Relaxed surfaces of SrCO3 (C2/c)

Miller indices refer to the conventional cell with roughly a = 11.4 Å, b = 6.6 Å, c = 10.2 Å, beta = 111.8°. A slab's termination, or an adsorbate's site, needn't be the most stable one. Unless it was free, the lattice is the bulk crystal's, which may come from another functional.

A (112) slab (24 C, 72 O and 24 Sr atoms), relaxed in r2SCAN with the first 57 atoms held:
120
Lattice="6.9059 0 0 3.4118 16.7197 0 0 0 29.9651" pbc="T T F"
O 1.112 3.976 12.113
Sr 7.003 1.617 12.256
C 4.962 5.725 12.298
O 9.147 16.096 12.329
O 6.438 5.608 12.4
O 9.215 11.494 12.634
Sr 3.431 9.095 12.831
O 4.602 6.85 12.918
O 3.87 13.138 12.928
C 5.361 13.288 12.855
O 4.355 4.586 13.033
C 7.336 4.599 13.074
O 4.622 2.318 13.176
Sr 3.453 0 13.327
O 5.696 14.401 13.477
C 2.982 12.121 13.579
O 5.962 12.134 13.62
O 6.447 3.581 13.725
O 5.716 9.869 13.735
C 4.957 3.432 13.798
Sr 6.887 7.624 13.822
O 1.102 5.226 14.019
O 1.171 0.624 14.324
O 3.879 11.112 14.253
C 5.356 10.994 14.355
Sr 3.314 15.102 14.397
O 9.206 12.743 14.54
O 2.257 8.162 14.891
Sr 3.43 5.872 14.983
O 4.603 3.581 15.074
O 7.972 15.719 15.425
C 1.504 0.749 15.61
O 5.689 11.119 15.641
Sr 6.958 13.36 15.568
O 2.981 0.631 15.712
O 5.758 6.517 15.946
Sr 6.879 4.119 16.143
O 1.144 1.874 16.23
O 7.319 8.162 16.24
C 1.903 8.311 16.167
O 4.31 16.329 16.345
C 7.29 16.342 16.387
O 4.576 14.061 16.488
Sr 3.407 11.743 16.639
O 2.239 9.425 16.789
C 6.43 7.144 16.891
O 2.505 7.157 16.933
O 2.258 4.893 17.047
O 6.401 15.324 17.037
Sr 3.429 2.648 17.134
C 4.911 15.175 17.11
O 4.551 0.249 17.332
O 7.328 6.135 17.565
O 8.031 12.367 17.636
C 1.899 6.018 17.667
Sr 6.763 10.126 17.709
O 5.749 7.767 17.852
O 5.186 10.69 7.598
O 6.153 3.583 8.03
O 2.368 11.559 8.165
Sr 3.302 9.296 8.319
Sr 7.077 1.3 8.452
O 3.984 3.571 8.679
C 5.103 11.369 8.651
O 5.185 12.656 8.694
O 5.66 16.691 8.811
C 5.191 3.306 8.863
C 8.334 11.284 8.983
O 7.927 10.092 9.17
Sr 6.65 14.311 9.666
O 8.15 7.176 9.843
O 4.797 10.739 9.793
O 7.895 12.236 9.768
C 2.404 0.508 9.966
O 5.599 2.726 9.995
Sr 6.847 5.213 10.053
O 1.841 1.663 10.221
O 9.915 16.695 10.34
O 2.964 8.418 10.502
Sr 3.369 12.681 10.524
O 8.895 14.743 10.566
C 1.758 7.996 10.667
O 6.47 16.636 10.882
O 4.654 5.582 11.012
C 9.307 15.835 11.069
Sr 3.385 3.46 11.151
Sr 6.921 10.844 11.601
O 5.69 13.155 11.572
O 8.011 8.438 11.706
O 5.876 3.207 18.109
Sr 6.858 0.82 18.425
O 4.573 15.324 18.354
O 4.406 10.952 18.512
C 7.88 13.22 18.632
O 2.226 6.154 18.92
Sr 3.531 8.515 18.904
O 8.872 13.991 18.895
C 5.349 3.726 19.2
O 6.772 13.309 19.222
O 2.201 1.364 19.26
O 4.093 3.632 19.351
Sr 7.074 15.81 19.478
O 8.065 8.899 19.592
C 4.799 10.942 19.811
Sr 6.931 6.671 19.96
O 6.081 4.25 20.109
O 5.474 9.918 20.117
O 5.259 0.962 20.333
C 2.021 1.081 20.539
O 4.471 11.901 20.547
Sr 3.857 14.197 20.451
O 5.038 16.595 20.812
C 8.494 8.751 20.855
O 2.748 9.17 21.123
O 8.987 15.71 21.308
O 2.271 1.931 21.437
C 5.487 0.257 21.46
Sr 4.407 2.879 21.694
O 7.78 8.066 21.655
O 5.509 0.88 22.546
